Relaxed structures: Fm-3m ZrN(100) on Pm-3m RbCaF3(110)

8 cells of ZrN(100) on 3 of RbCaF3(110), with [001] along [001]; the film is strained by +2.8% and −3.1% in the plane and +0.4% along its normal. The learned potential PET-MAD placed the film on the substrate, for up to three pairs of terminations. DFT then relaxed up to 6 Å on each side of the interface, with the rest of the substrate held and the rest of the film rigid, and the same atoms of each slab alone.

The interface (18 Ca, 54 F, 48 N, 18 Rb and 48 Zr atoms), relaxed in r2SCAN+rVV10:
186
Lattice="4.4376 0 0 0 18.8273 0 0 0 44.8" pbc="T T F"
F 2.221 1.978 6.766
F 2.221 8.254 6.766
F 2.221 14.53 6.766
F 0.004 5.999 7.665
F 0.004 12.275 7.665
F 0.004 18.551 7.665
Ca 2.224 0.092 7.788
Ca 2.224 6.368 7.788
Ca 2.224 12.644 7.788
Rb 0.003 3.101 7.872
Rb 0.003 9.377 7.872
Rb 0.003 15.653 7.872
F 2.219 4.557 9.152
F 2.219 10.833 9.152
F 2.219 17.108 9.152
F 2.213 1.299 9.599
F 2.213 7.575 9.599
F 2.213 13.85 9.599
Ca 2.221 3.124 10.889
F 0.001 3.17 10.911
F 0.001 9.446 10.911
Ca 2.221 9.4 10.889
F 0.001 15.721 10.911
Ca 2.221 15.676 10.889
Rb 0.001 6.248 10.983
Rb 0.001 12.524 10.983
Rb 0.001 18.799 10.983
F 2.219 1.569 12.481
F 2.219 4.707 12.481
F 2.219 7.845 12.481
F 2.219 10.983 12.481
F 2.219 14.12 12.481
F 2.219 17.258 12.481
F 0 0 14.05
Ca 2.219 0 14.05
Rb 0 3.138 14.05
F 0 6.276 14.05
Ca 2.219 6.276 14.05
Rb 0 9.414 14.05
F 0 12.552 14.05
Ca 2.219 12.552 14.05
Rb 0 15.69 14.05
F 2.219 1.569 15.618
F 2.219 4.707 15.618
F 2.219 7.845 15.618
F 2.219 10.983 15.618
F 2.219 14.12 15.618
F 2.219 17.258 15.618
Rb 0 0 17.188
F 0 3.138 17.188
Ca 2.219 3.138 17.188
Rb 0 6.276 17.188
F 0 9.414 17.188
Ca 2.219 9.414 17.188
Rb 0 12.552 17.188
F 0 15.69 17.188
Ca 2.219 15.69 17.188
F 2.219 1.569 18.756
F 2.219 4.707 18.756
F 2.219 7.845 18.756
F 2.219 10.983 18.756
F 2.219 14.12 18.756
F 2.219 17.258 18.756
Rb 4.358 3.12 20.133
F 0.156 12.52 20.133
Rb 0.033 9.396 20.177
Rb 4.433 15.768 20.198
F 4.363 18.77 20.212
F 4.391 6.423 20.312
Ca 2.384 12.552 20.253
Ca 2.173 6.272 20.41
Ca 2.146 18.817 20.38
F 2.265 17.015 21.671
F 1.764 4.505 21.776
F 2.577 10.96 21.833
F 2.305 8.077 21.895
F 2.608 14.059 21.883
F 1.487 1.525 22.023
Rb 0.389 12.501 22.871
Rb 0.107 7.229 23.189
Rb 0.34 18.124 23.279
Ca 1.087 3.175 23.574
Ca 2.617 10.05 23.893
Ca 2.646 14.961 23.916
F 0.409 10.007 24.06
F 3.2 2.902 24.181
F 0.437 14.917 24.151
F 2.647 12.413 24.288
F 0.694 5.141 24.355
F 2.65 17.091 24.363
N 2.735 10.068 26.335
N 2.825 0.629 26.443
N 0.668 2.972 26.359
N 0.555 7.643 26.395
N 0.516 12.4 26.448
N 2.738 14.769 26.359
Zr 2.879 2.965 26.496
Zr 0.605 5.32 26.495
N 2.831 5.326 26.495
Zr 0.517 10.018 26.531
Zr 2.741 12.402 26.524
N 0.549 17.144 26.471
Zr 2.774 17.156 26.543
Zr 0.601 0.632 26.634
Zr 2.777 7.64 26.574
Zr 0.522 14.785 26.552
N 2.819 2.989 28.737
N 0.588 5.348 28.746
N 2.783 7.676 28.741
Zr 2.768 10.032 28.709
Zr 2.768 14.769 28.746
N 0.586 0.623 28.774
Zr 2.805 0.661 28.799
Zr 0.604 2.986 28.756
Zr 2.807 5.318 28.803
Zr 0.565 7.704 28.78
N 0.551 10.063 28.758
Zr 0.545 12.407 28.781
N 2.764 12.402 28.759
N 0.551 14.749 28.768
Zr 0.563 17.092 28.799
N 2.783 17.135 28.773
Zr 0.568 0.638 31.061
N 2.787 0.638 31.061
N 0.568 2.991 31.061
Zr 2.787 2.991 31.061
Zr 0.568 5.344 31.061
N 2.787 5.344 31.061
N 0.568 7.698 31.061
Zr 2.787 7.698 31.061
Zr 0.568 10.051 31.061
N 2.787 10.051 31.061
N 0.568 12.405 31.061
Zr 2.787 12.405 31.061
Zr 0.568 14.758 31.061
N 2.787 14.758 31.061
N 0.568 17.111 31.061
Zr 2.787 17.111 31.061
N 0.568 0.638 33.359
Zr 2.787 0.638 33.359
Zr 0.568 2.991 33.359
N 2.787 2.991 33.359
N 0.568 5.344 33.359
Zr 2.787 5.344 33.359
Zr 0.568 7.698 33.359
N 2.787 7.698 33.359
N 0.568 10.051 33.359
Zr 2.787 10.051 33.359
Zr 0.568 12.405 33.359
N 2.787 12.405 33.359
N 0.568 14.758 33.359
Zr 2.787 14.758 33.359
Zr 0.568 17.111 33.359
N 2.787 17.111 33.359
Zr 0.567 0.637 35.638
Zr 2.786 2.99 35.638
Zr 0.567 5.344 35.638
Zr 2.786 7.697 35.638
Zr 0.567 10.051 35.638
Zr 2.786 12.404 35.638
Zr 0.567 14.757 35.638
Zr 2.786 17.111 35.638
N 2.787 0.636 35.67
N 0.569 2.989 35.67
N 2.787 5.343 35.67
N 0.569 7.696 35.67
N 2.787 10.05 35.67
N 0.569 12.403 35.67
N 2.787 14.757 35.67
N 0.569 17.11 35.67
Zr 2.787 0.637 37.826
Zr 0.568 2.99 37.826
Zr 2.787 5.343 37.826
Zr 0.568 7.697 37.826
Zr 2.787 10.05 37.826
Zr 0.568 12.404 37.826
Zr 2.787 14.757 37.826
Zr 0.568 17.111 37.826
N 0.569 0.637 38.032
N 2.788 2.99 38.032
N 0.569 5.344 38.032
N 2.788 7.697 38.032
N 0.569 10.051 38.032
N 2.788 12.404 38.032
N 0.569 14.757 38.032
N 2.788 17.111 38.032

The strained slab of Fm-3m ZrN(100) alone (48 N and 48 Zr atoms), relaxed in r2SCAN+rVV10:
96
Lattice="4.4376 0 0 0 18.8273 0 0 0 25.6" pbc="T T F"
N 2.798 0.644 7.002
N 0.579 2.998 7.002
N 2.798 5.351 7.002
N 0.579 7.705 7.002
N 2.798 10.058 7.002
N 0.579 12.411 7.002
N 2.798 14.765 7.002
N 0.579 17.118 7.002
Zr 0.579 0.644 7.171
Zr 2.798 2.998 7.171
Zr 0.579 5.351 7.171
Zr 2.798 7.705 7.171
Zr 0.579 10.058 7.171
Zr 2.798 12.412 7.171
Zr 0.579 14.765 7.171
Zr 2.798 17.118 7.171
N 0.579 0.645 9.342
N 2.798 2.998 9.342
N 0.579 5.351 9.342
N 2.798 7.705 9.342
N 0.579 10.058 9.342
N 2.798 12.412 9.342
N 0.579 14.765 9.342
N 2.798 17.119 9.342
Zr 2.798 0.645 9.374
Zr 0.579 2.998 9.374
Zr 2.798 5.351 9.374
Zr 0.579 7.705 9.374
Zr 2.798 10.058 9.374
Zr 0.579 12.412 9.374
Zr 2.798 14.765 9.374
Zr 0.579 17.119 9.374
Zr 0.579 0.645 11.651
N 2.798 0.645 11.651
N 0.579 2.998 11.651
Zr 2.798 2.998 11.651
Zr 0.579 5.351 11.651
N 2.798 5.351 11.651
N 0.579 7.705 11.651
Zr 2.798 7.705 11.651
Zr 0.579 10.058 11.651
N 2.798 10.058 11.651
N 0.579 12.412 11.651
Zr 2.798 12.412 11.651
Zr 0.579 14.765 11.651
N 2.798 14.765 11.651
N 0.579 17.119 11.651
Zr 2.798 17.119 11.651
N 0.579 0.645 13.949
Zr 2.798 0.645 13.949
Zr 0.579 2.998 13.949
N 2.798 2.998 13.949
N 0.579 5.351 13.949
Zr 2.798 5.351 13.949
Zr 0.579 7.705 13.949
N 2.798 7.705 13.949
N 0.579 10.058 13.949
Zr 2.798 10.058 13.949
Zr 0.579 12.412 13.949
N 2.798 12.412 13.949
N 0.579 14.765 13.949
Zr 2.798 14.765 13.949
Zr 0.579 17.119 13.949
N 2.798 17.119 13.949
Zr 0.577 0.644 16.228
Zr 2.796 2.997 16.228
Zr 0.577 5.351 16.228
Zr 2.796 7.704 16.228
Zr 0.577 10.058 16.228
Zr 2.796 12.411 16.228
Zr 0.577 14.765 16.228
Zr 2.796 17.118 16.228
N 2.798 0.643 16.261
N 0.579 2.997 16.261
N 2.798 5.35 16.261
N 0.579 7.703 16.261
N 2.798 10.057 16.261
N 0.579 12.41 16.261
N 2.798 14.764 16.261
N 0.579 17.117 16.261
Zr 2.798 0.644 18.416
Zr 0.579 2.997 18.416
Zr 2.798 5.351 18.416
Zr 0.579 7.704 18.416
Zr 2.798 10.057 18.416
Zr 0.579 12.411 18.416
Zr 2.798 14.764 18.416
Zr 0.579 17.118 18.416
N 0.58 0.644 18.622
N 2.799 2.997 18.622
N 0.58 5.351 18.622
N 2.799 7.704 18.622
N 0.58 10.058 18.622
N 2.799 12.411 18.622
N 0.58 14.765 18.622
N 2.799 17.118 18.622
